Relaxed crystal structures

Ca3Pd2Ga2 (Pbcm), relaxed in r2SCAN:
{"group": "Pbcm", "cell": {"a": 5.778, "b": 7.887, "c": 13.843}, "sites": [["Ca", "4d", 0.1365, 0.2439, 0.25], ["Ca", "8e", 0.3591, 0.6062, 0.5991], ["Pd", "8e", 0.1323, 0.5327, 0.0917], ["Ga", "4c", 0.1288, 0.25, 0], ["Ga", "4d", 0.3507, 0.5941, 0.25]]}

Pd5GaP (P4/mmm), relaxed in r2SCAN:
{"group": "P4/mmm", "cell": {"a": 3.9, "c": 6.795}, "sites": [["Pd", "1a", 0, 0, 0], ["Pd", "4i", 0, 0.5, 0.2911], ["Ga", "1c", 0.5, 0.5, 0], ["P", "1b", 0, 0, 0.5]]}

HoPdGa2 (Cmcm), relaxed in r2SCAN:
{"group": "Cmcm", "cell": {"a": 4.392, "b": 10.043, "c": 6.556}, "sites": [["Ho", "4c", 0, 0.0888, 0.25], ["Pd", "4c", 0, 0.7993, 0.25], ["Ga", "8f", 0, 0.3729, 0.0542]]}

Li2PdGa (F-43m), relaxed in r2SCAN:
{"group": "F-43m", "cell": {"a": 6.049}, "sites": [["Li", "4a", 0, 0, 0], ["Li", "4c", 0.25, 0.25, 0.25], ["Pd", "4b", 0.5, 0.5, 0.5], ["Ga", "4d", 0.75, 0.75, 0.75]]}

Dy3Pd2Ga9 (Immm), relaxed in r2SCAN:
{"group": "Immm", "cell": {"a": 4.244, "b": 9.437, "c": 12.49}, "sites": [["Dy", "2a", 0, 0, 0], ["Dy", "4i", 0, 0, 0.3035], ["Pd", "4h", 0, 0.1906, 0.5], ["Ga", "2d", 0.5, 0, 0.5], ["Ga", "8l", 0, 0.2806, 0.1376], ["Ga", "8l", 0, 0.3675, 0.3428]]}

Li2Dy3Ga9 (Immm), relaxed in r2SCAN:
{"group": "Immm", "cell": {"a": 4.213, "b": 9.488, "c": 12.743}, "sites": [["Dy", "2a", 0, 0, 0], ["Dy", "4i", 0, 0, 0.31], ["Li", "4h", 0, 0.2018, 0.5], ["Ga", "2d", 0.5, 0, 0.5], ["Ga", "8l", 0, 0.2774, 0.1375], ["Ga", "8l", 0, 0.3675, 0.3399]]}

Pd5GaP (P4/mmm), relaxed in PBEsol:
{"group": "P4/mmm", "cell": {"a": 3.874, "c": 6.746}, "sites": [["Pd", "1a", 0, 0, 0], ["Pd", "4i", 0, 0.5, 0.2912], ["Ga", "1c", 0.5, 0.5, 0], ["P", "1b", 0, 0, 0.5]]}
